Relaxed surfaces of LiNiVO4 (P4122)

Miller indices refer to the conventional cell with roughly a = 5.8 Å, c = 8.2 Å. A slab's termination, or an adsorbate's site, needn't be the most stable one. Unless it was free, the lattice is the bulk crystal's, which may come from another functional.

A (110) slab (12 Li, 12 Ni, 48 O and 12 V atoms, net moment 24 μB), relaxed in r2SCAN+U:
84
Lattice="8.188 0 0 0 8.2137 0 0 0 26.842" pbc="T T F"
O 0.751 6.129 8.143
O 7.434 8.168 8.147
O 5.56 6.282 8.215
O 2.625 8.016 8.216
Li 5.359 0.008 8.261
O 5.115 2.058 8.295
O 3.07 4.028 8.297
Li 2.827 6.076 8.261
O 0.873 1.958 8.354
Ni 7.072 2.047 8.427
Ni 1.112 4.038 8.425
O 7.312 4.125 8.355
V 0.984 0.195 8.61
V 7.201 5.889 8.609
V 4.093 3.043 9.25
O 1.075 0.113 10.302
O 3.143 2.024 10.308
O 5.043 4.06 10.308
O 7.11 5.972 10.302
O 3.042 6.148 10.342
Ni 5.087 6.099 10.288
Ni 3.098 8.199 10.288
O 5.145 8.151 10.343
O 7.098 1.96 10.416
O 1.088 4.125 10.415
Li 0.992 2.131 10.513
Li 7.196 3.955 10.515
V 6.119 0.953 11.38
V 2.068 5.132 11.379
Li 7.216 6.114 12.31
Li 0.97 8.185 12.31
Ni 3.056 2.031 12.41
O 5.117 1.997 12.357
O 3.07 4.088 12.356
Ni 5.131 4.053 12.41
O 1.073 6.089 12.384
O 5.051 6.099 12.367
O 3.136 8.199 12.368
O 7.113 8.21 12.384
O 1.026 2.098 12.484
O 7.162 3.987 12.485
V 4.094 7.149 13.372
V 0 3.042 13.47
Ni 1.038 6.138 14.432
O 3.068 6.205 14.358
O 5.12 8.094 14.357
Ni 7.151 8.16 14.432
O 3.021 1.982 14.458
Li 5.066 2.008 14.532
O 7.231 1.992 14.475
O 0.958 4.093 14.474
Li 3.124 4.078 14.532
O 5.169 4.103 14.458
O 7.165 6.104 14.485
O 1.024 8.195 14.486
V 2.026 1.025 15.463
V 6.163 5.06 15.462
Li 3.102 6.238 16.329
Li 5.086 8.062 16.327
O 3.006 0.019 16.427
O 5.184 6.067 16.426
O 5.172 1.865 16.54
O 1.052 2.041 16.5
O 7.137 4.044 16.499
O 3.019 4.22 16.54
O 0.951 6.131 16.534
O 7.239 8.167 16.534
Ni 7.195 1.992 16.554
Ni 0.996 4.092 16.554
V 0.001 7.149 17.592
V 5.081 1.782 18.233
V 3.11 4.302 18.232
Ni 5.21 6.154 18.415
Ni 2.982 8.145 18.417
O 4.97 0.018 18.487
O 3.221 6.065 18.488
O 7.167 6.165 18.547
O 1.024 8.135 18.545
Li 1.267 1.969 18.581
O 6.722 2.175 18.627
O 1.469 3.909 18.626
Li 6.923 4.115 18.581
O 3.343 2.022 18.699
O 4.848 4.061 18.695

A (110) slab (12 Li, 12 Ni, 48 O and 12 V atoms, net moment 24 μB), relaxed in r2SCAN+U:
84
Lattice="8.188 0 0 0 8.2137 0 0 0 28.9056" pbc="T T F"
O 0.958 6.264 7.376
O 7.23 8.11 7.376
V 0 7.187 8.283
O 1.117 0.127 9.284
O 4.893 0.14 9.338
Li 0.622 1.961 9.288
Li 7.566 4.2 9.288
O 3.295 6.021 9.338
O 7.071 6.033 9.284
O 6.895 2.208 9.371
O 1.293 3.952 9.371
Ni 5.253 6.419 9.393
Ni 2.935 7.955 9.393
V 6.005 1.14 10.27
V 2.183 5.02 10.27
Li 0.883 0.057 11.209
Li 7.305 6.103 11.209
O 7.029 0.155 11.262
O 5.003 2.14 11.334
O 3.185 4.02 11.334
O 1.159 6.005 11.262
O 3.094 0.014 11.405
O 5.094 6.146 11.405
Ni 3.004 2.036 11.536
O 1.011 2.12 11.462
O 7.177 4.04 11.462
Ni 5.184 4.124 11.536
V 0 3.08 12.449
V 4.094 7.187 12.391
Ni 7.122 0.013 13.334
Ni 1.066 6.148 13.334
O 3.093 6.209 13.368
O 7.191 6.163 13.431
O 0.997 8.211 13.431
O 5.095 8.165 13.368
O 2.992 2.008 13.502
Li 5.077 2.048 13.497
O 7.198 2.053 13.457
O 0.99 4.107 13.457
Li 3.111 4.112 13.497
O 5.196 4.152 13.502
V 1.966 1.027 14.453
V 6.222 5.134 14.453
O 2.992 0.045 15.403
Li 5.077 0.005 15.409
O 7.198 0 15.449
O 5.196 6.115 15.403
O 0.99 6.16 15.449
Li 3.111 6.155 15.409
O 0.997 2.056 15.474
O 5.095 2.102 15.538
O 3.093 4.058 15.538
O 7.191 4.105 15.474
Ni 7.122 2.041 15.572
Ni 1.066 4.12 15.572
V 4.094 3.08 16.515
V 0 7.187 16.457
Ni 3.004 0.017 17.37
Ni 5.184 6.143 17.37
O 7.177 6.227 17.444
O 1.011 8.147 17.444
O 3.094 2.039 17.501
O 5.094 4.121 17.501
O 7.029 1.898 17.643
O 1.159 4.262 17.643
O 3.185 6.247 17.572
O 5.003 8.127 17.572
Li 0.883 1.997 17.696
Li 7.305 4.164 17.696
V 6.005 0.913 18.635
V 2.183 5.247 18.635
Ni 2.935 2.312 19.512
Ni 5.253 3.849 19.512
O 1.293 6.315 19.535
O 6.895 8.059 19.535
Li 0.622 0.093 19.618
O 1.117 1.926 19.621
O 4.893 1.914 19.568
O 3.295 4.247 19.568
O 7.071 4.234 19.621
Li 7.566 6.068 19.618
V 0 3.08 20.622
O 7.23 2.157 21.53
O 0.958 4.004 21.53

A (100) slab (8 Li, 8 Ni, 32 O and 8 V atoms, net moment 16 μB), relaxed in r2SCAN+U:
56
Lattice="5.7898 0 0 0 8.2137 0 0 0 26.1396" pbc="T T F"
O 4.336 1.769 7.335
O 1.452 2.408 7.325
Li 4.408 3.587 7.452
O 0.01 4.252 8.637
O 2.957 4.289 8.599
V 4.319 0.907 8.712
V 1.461 3.235 8.672
O 2.882 8.073 8.717
O 5.688 8.091 8.747
Ni 2.907 6.192 8.934
Li 0 6.188 9.042
Ni 1.378 0.074 10.08
O 1.474 2.1 10.054
O 4.315 2.068 10.085
Ni 4.407 4.094 10.133
O 4.326 6.135 10.28
O 1.465 6.186 10.257
O 2.912 0.022 11.579
Ni 2.891 2.069 11.574
Li 5.785 2.066 11.581
O 2.877 4.114 11.569
O 0.054 4.175 11.595
O 5.74 8.175 11.597
V 1.467 5.127 11.658
V 4.325 7.228 11.663
Li 1.382 0.008 13.056
O 4.304 1.977 13.075
O 1.478 2.167 13.067
Li 4.407 4.115 13.084
O 1.486 6.084 13.065
O 4.312 6.274 13.072
O 5.735 0.068 14.544
V 4.323 1.02 14.481
V 1.465 3.121 14.477
O 0.05 4.068 14.543
O 2.912 0.007 14.57
O 2.878 4.128 14.56
Li 0.005 6.173 14.559
Ni 2.899 6.175 14.566
O 1.464 2.028 15.86
O 4.325 2.079 15.882
Ni 1.382 8.201 16.007
Ni 4.411 4.18 16.059
O 1.474 6.174 16.055
O 4.316 6.207 16.085
Li 0 2.081 17.098
Ni 2.883 2.085 17.205
O 0.102 3.984 17.392
O 2.907 3.966 17.423
V 1.471 5.014 17.427
O 5.779 0.145 17.503
O 2.833 0.183 17.541
V 4.329 7.342 17.467
Li 1.382 7.694 18.687
O 1.454 5.875 18.805
O 4.338 6.515 18.814

A (210) slab (16 Li, 16 Ni, 64 O and 16 V atoms, net moment 32 μB), relaxed in r2SCAN+U:
112
Lattice="8.2137 0 0 0 12.9463 0 0 0 26.1499" pbc="T T F"
O 5.989 0.305 7.241
O 2.214 6.653 7.331
O 3.976 8.554 7.925
O 4.084 2.048 7.955
Li 2.262 2.147 8.132
V 5.055 0.734 8.455
O 1.803 3.914 8.543
Li 3.755 3.938 8.536
V 3.112 7.211 8.514
O 6.385 10.5 8.534
Ni 4.489 10.26 8.587
O 3.989 12.189 8.937
O 4.229 5.803 9.076
O 8.048 5.847 9.184
O 0.227 12.258 9.168
Ni 6.122 5.997 9.314
Ni 2.121 12.382 9.415
Li 8.079 1.181 9.822
O 6.121 1.284 9.788
V 0.903 4.565 9.777
O 2.001 7.781 9.828
V 7.355 11.045 9.769
O 2.086 1.333 9.893
Ni 0.017 7.782 9.861
O 6.2 7.835 9.949
O 8.171 3.284 10.435
O 0.084 9.698 10.367
O 4.016 3.224 10.541
O 4.176 9.701 10.485
Li 6.081 3.091 10.561
Li 2.102 9.653 10.693
O 2.01 5.198 10.997
O 6.303 11.653 11.028
Ni 4.059 5.162 11.087
O 6.122 5.186 11.129
Li 4.219 11.591 11.097
V 3.065 1.958 11.17
V 5.136 8.444 11.166
O 2.021 11.663 11.227
Ni 6.154 0.606 11.684
O 4.106 7.146 11.703
O 0.006 0.633 11.833
O 4.089 0.687 11.778
Ni 2.05 7.12 11.772
O 8.212 7.074 11.772
O 2.034 2.567 12.433
Ni 8.202 2.626 12.387
V 7.179 5.817 12.389
O 6.1 9.051 12.44
Li 8.202 9.147 12.369
O 6.153 2.556 12.457
O 2.119 9.039 12.526
V 1.016 12.31 12.462
O 4.164 4.479 13.037
O 8.142 4.561 13.014
Li 6.187 10.997 12.982
O 4.035 10.975 13.136
O 0.057 11.057 13.113
Li 2.08 4.539 13.167
O 6.226 6.497 13.624
O 2.046 0.034 13.693
O 6.141 0.023 13.717
V 5.123 3.226 13.688
O 1.993 6.484 13.71
Li 4.095 6.389 13.781
V 3.073 9.718 13.761
Ni 4.095 12.91 13.762
O 4.113 1.956 14.317
O 8.196 1.902 14.372
Ni 6.157 8.416 14.378
O 8.213 8.39 14.447
O 4.105 8.462 14.378
Ni 2.047 1.983 14.466
O 6.128 3.873 14.922
V 7.172 0.631 14.98
V 1.029 7.092 14.984
O 2.015 10.35 15.021
Li 0.112 3.945 15.053
O 2.196 3.882 15.122
Ni 8.166 10.374 15.063
O 6.117 10.338 15.153
Li 6.209 5.883 15.457
O 8.122 12.312 15.609
Li 1.974 12.445 15.589
O 0.069 5.835 15.665
O 4.065 12.252 15.715
O 4.191 5.838 15.782
O 2.093 7.701 16.2
O 6.192 1.256 16.257
Li 3.973 1.409 16.328
Ni 4.124 7.754 16.289
O 6.108 7.755 16.322
O 2.014 1.305 16.362
V 3.248 4.49 16.381
V 5.01 10.97 16.372
Ni 6.228 3.154 16.735
Ni 2.016 9.538 16.836
O 4.334 3.278 16.981
O 3.941 9.688 16.966
O 0.122 9.733 17.074
O 8.096 3.347 17.212
O 2.278 5.035 17.616
Ni 0.382 5.275 17.563
V 7.219 8.325 17.636
O 5.91 11.622 17.606
Li 7.861 11.598 17.613
V 0.948 1.855 17.695
Li 6.369 0.443 18.018
O 8.191 0.541 18.194
O 8.083 6.982 18.225
O 6.321 8.882 18.819
O 1.882 2.284 18.909

A (211) slab (20 Li, 20 Ni, 80 O and 20 V atoms, net moment 40 μB), relaxed in r2SCAN+U with the first 62 atoms held:
140
Lattice="10.0492 0 0 -3.3778 11.095 0 0 0 28.1126" pbc="T T F"
Li -1.678 7.77 11.539
Ni 0.011 2.283 11.639
Li 4.15 4.984 11.63
Li -0.793 5.083 11.57
Ni -2.549 10.549 11.619
Ni 2.528 10.613 11.581
V 3.35 1.731 11.9
V 1.685 7.327 11.917
O 6.694 1.305 12.148
O 1.696 1.25 12.181
O 5.939 3.985 12.175
O 0.084 6.822 12.238
O 5.04 6.825 12.237
O 4.158 9.543 12.213
O -0.831 9.606 12.219
O 0.879 4.001 12.297
Ni 6.703 5.765 12.796
Li 8.392 0.278 12.895
O 4.132 1.986 13.398
O 2.534 7.562 13.424
O 1.661 10.295 13.435
O 9.191 2.088 13.468
O 3.272 4.787 13.483
O 8.366 4.785 13.485
O 7.523 7.539 13.483
O 6.712 10.241 13.469
V 0.006 9.826 13.735
V 1.672 4.271 13.786
Li 5.921 1.046 14.039
Li 5.035 3.733 14.009
Li 0.814 0.947 14.1
Ni 4.164 6.512 14.089
Ni -0.808 6.576 14.05
Ni 3.346 9.342 14.108
V 8.398 3.29 14.387
V 6.686 8.789 14.37
O -0.02 8.363 14.618
O -0.775 11.043 14.645
O 1.704 2.788 14.707
O 6.798 2.785 14.708
O 0.822 5.506 14.682
O 5.883 5.569 14.688
O 5.031 8.308 14.651
O 4.215 11.059 14.767
Ni 3.367 1.728 15.265
Li 1.678 7.337 15.365
O -0.801 3.525 15.894
O 3.376 6.204 15.939
O -1.675 6.258 15.905
O -2.582 9.045 15.867
O 2.478 9.146 15.937
O 5.03 0.748 15.955
O -0.063 0.751 15.952
O 4.188 3.502 15.953
V 6.72 5.789 16.205
V 8.386 0.235 16.256
Ni 5.906 2.539 16.52
Li -0.793 8.104 16.509
Li -1.678 10.791 16.478
Ni 0.829 2.476 16.558
Ni 0.011 5.305 16.578
Li 4.15 8.005 16.569
O -0.452 6.698 7.273
O 1.163 1.068 7.407
Li 5.36 8.443 8.222
O 6.691 7.216 8.522
O 1.896 7.329 8.525
O 3.462 1.816 8.598
O 7.542 4.623 8.581
O 5.785 10.174 8.581
O 8.404 1.702 8.657
V 0.184 6.827 8.719
V 1.786 1.3 8.842
Li -2.392 9.026 9.02
Ni -0.92 3.529 9.108
Li 5.208 0.943 9.224
Ni 4.279 3.381 9.291
Ni 3.342 6.417 9.303
Li 2.664 8.975 9.313
V 6.668 5.78 9.375
V 8.367 0.252 9.457
O 4.875 5.229 9.497
O 0.086 5.257 9.549
O -0.687 8.131 9.605
O 0.828 2.559 9.7
O -1.613 10.81 9.747
O 3.273 10.808 9.685
O 5.939 2.583 9.843
O 4.294 8.046 9.818
Ni -0.053 9.784 10.399
Li 1.519 4.274 10.476
O 7.422 6.039 10.939
O 4.182 0.471 11.029
O 9.247 0.494 11.015
O 3.353 3.209 11.032
O 8.433 3.282 11.011
O 2.484 6.095 11.04
O 1.657 8.821 11.034
O 6.634 8.816 11.072
V 6.777 2.786 11.29
V 5.051 8.32 11.341
V 3.318 4.739 16.792
V 1.612 10.326 16.8
O 1.698 4.263 17.111
O 6.676 4.306 17.068
O 5.936 7.032 17.097
O 0.017 9.829 17.145
O 7.533 1.489 17.152
O 2.58 1.565 17.22
O 5.066 9.832 17.182
O 0.948 7.007 17.293
Li 8.454 3.359 17.625
Ni 6.785 8.8 17.681
O 4.09 4.978 18.344
O 2.469 10.554 18.292
O -0.935 5.025 18.402
O -0.048 2.196 18.459
O 5.165 2.259 18.524
O 3.432 7.813 18.631
O -1.763 7.9 18.555
O -2.558 10.464 18.588
V 3.434 1.722 18.747
Li 5.826 4.238 18.779
Li 5.057 6.595 18.759
V 1.703 7.313 18.812
Ni 6.675 1.106 18.896
Ni 4.055 9.601 18.879
Ni -0.739 9.572 19.018
Li 0.461 4.018 19.194
V -0.118 0.688 19.366
V -1.836 6.25 19.364
O 3.387 0.274 19.516
O 8.189 0.155 19.613
O 6.573 5.766 19.575
O 0.853 8.506 19.567
O 2.665 2.861 19.776
O 1.653 5.866 19.786
Ni 3.006 4.655 19.871
O 0.485 0.962 20.804
O -1.147 6.344 20.798

A (110) slab (24 Li, 24 Ni, 96 O and 24 V atoms, net moment 48 μB), relaxed in r2SCAN+U:
168
Lattice="8.188 0 0 0 16.4275 0 0 0 26.842" pbc="T T F"
O 0.616 5.794 7.896
O 5.731 6.27 8.018
O 2.449 8.086 8.048
O 7.565 8.542 7.957
Li 4.854 0.028 8.233
O 0.825 1.7 8.227
O 3.013 3.895 8.183
Li 2.516 6.125 8.15
Li 5.661 8.237 8.188
Li 3.353 14.269 8.234
O 0.804 14.517 8.176
O 7.372 16.209 8.163
O 5.05 1.945 8.263
Ni 1.059 3.756 8.296
O 7.217 3.791 8.331
O 5.168 10.421 8.264
O 3.138 12.369 8.338
O 7.357 12.606 8.263
O 5.369 14.53 8.304
O 2.81 16.182 8.281
Ni 7.016 1.78 8.389
O 0.968 10.544 8.388
Ni 7.122 10.572 8.366
V 7.202 5.54 8.489
V 0.981 8.803 8.542
Ni 1.17 12.538 8.453
V 7.081 14.355 8.62
V 1.097 16.371 8.596
V 4.044 2.981 9.179
V 4.141 11.339 9.264
Ni 5.096 6.105 10.145
O 4.992 4.05 10.189
O 7.106 5.829 10.179
O 3.015 6.18 10.174
Ni 3.097 8.242 10.189
O 5.182 8.17 10.224
O 1.088 8.511 10.232
O 1.092 0.007 10.285
O 3.099 1.99 10.275
O 1.099 4.083 10.286
O 3.192 10.285 10.282
O 7.091 14.301 10.311
O 7.113 1.868 10.379
Li 0.982 2.032 10.425
O 7.091 10.264 10.361
O 5.089 12.321 10.366
O 1.071 12.438 10.446
Ni 5.079 14.336 10.393
O 3.063 14.365 10.448
Ni 3.101 16.391 10.358
O 5.113 16.363 10.395
Li 7.18 3.832 10.458
Li 7.205 12.282 10.529
Li 1.001 10.489 10.56
V 2.057 5.14 11.224
V 6.128 9.208 11.294
V 6.117 0.936 11.391
V 2.07 13.366 11.46
Li 7.228 6.128 12.145
O 3.056 4.119 12.226
O 1.075 6.102 12.24
O 5.04 6.118 12.233
Li 0.97 8.224 12.186
O 5.106 2.022 12.31
Ni 3.043 2.056 12.348
Ni 5.116 4.075 12.289
O 3.136 8.219 12.279
O 7.13 8.254 12.294
O 5.133 10.211 12.322
Li 0.962 16.386 12.331
O 3.131 0 12.404
O 1.017 2.079 12.396
O 7.154 3.98 12.385
Ni 3.072 10.252 12.414
O 3.077 12.299 12.411
O 5.067 14.318 12.444
Li 7.212 14.338 12.371
O 7.102 16.401 12.403
O 1.035 10.365 12.511
O 7.167 12.233 12.522
Ni 5.14 12.27 12.47
O 1.063 14.32 12.456
V 4.094 7.153 13.266
V 0 3.048 13.366
V 4.094 15.387 13.412
V 0 11.283 13.512
O 0.973 4.117 14.335
O 5.157 4.115 14.323
Ni 1.046 6.165 14.308
O 3.073 6.202 14.256
O 5.128 8.07 14.267
O 3.008 2.033 14.376
Li 5.056 2.049 14.447
O 7.225 2.008 14.375
Li 3.118 4.097 14.407
O 7.171 6.136 14.367
Ni 7.165 8.183 14.364
O 3.06 14.455 14.393
O 5.111 16.356 14.382
Ni 7.137 16.379 14.43
O 1.039 8.224 14.456
O 3.036 10.181 14.484
O 7.23 10.216 14.499
O 0.946 12.317 14.546
O 5.169 12.334 14.538
Ni 1.022 14.36 14.489
O 1.012 16.412 14.468
Li 5.063 10.21 14.592
Li 3.134 12.307 14.634
O 7.15 14.316 14.553
V 6.164 5.069 15.318
V 2.023 1.071 15.387
V 2.033 9.227 15.484
V 6.15 13.295 15.554
Li 5.095 7.946 16.218
O 7.157 4.07 16.33
O 5.165 5.997 16.332
Li 3.111 6.152 16.251
Li 3.086 14.603 16.32
O 3.019 0.139 16.4
Ni 7.194 2.044 16.42
O 1.018 2.072 16.383
Ni 0.985 4.099 16.385
O 0.994 6.114 16.412
O 2.997 8.171 16.417
Li 5.076 16.402 16.353
O 7.193 0.017 16.503
O 5.185 2 16.494
O 2.996 4.134 16.467
O 7.285 8.15 16.496
O 5.182 9.924 16.545
O 5.193 14.352 16.492
Ni 7.191 10.192 16.588
O 1.088 10.265 16.554
Ni 1.002 12.33 16.634
O 7.109 12.254 16.604
O 3.012 12.606 16.6
O 0.897 14.385 16.59
V 0.047 7.096 17.514
V 8.138 15.454 17.599
V 5.191 2.064 18.183
V 2.987 4.079 18.158
V 5.075 9.632 18.235
Ni 5.263 5.897 18.325
V 3.108 12.895 18.289
Ni 2.922 0.228 18.389
O 7.231 6.067 18.439
Ni 3.027 7.863 18.412
O 5.062 7.891 18.389
O 3.123 14.644 18.448
O 0.956 0.063 18.515
Li 0.758 1.979 18.546
O 6.904 2.253 18.497
O 1.274 3.905 18.474
Li 7.445 4.166 18.544
O 3.263 5.829 18.514
O 1.073 8.015 18.514
Ni 5.153 14.68 18.482
O 4.918 0.307 18.551
O 3.278 2.226 18.615
O 4.898 3.918 18.602
Li 1.566 10.198 18.59
Li 6.609 12.31 18.628
O 7.106 14.541 18.596
O 6.542 10.349 18.73
O 3.47 9.893 18.821
O 1.636 12.165 18.761
O 4.71 12.641 18.883
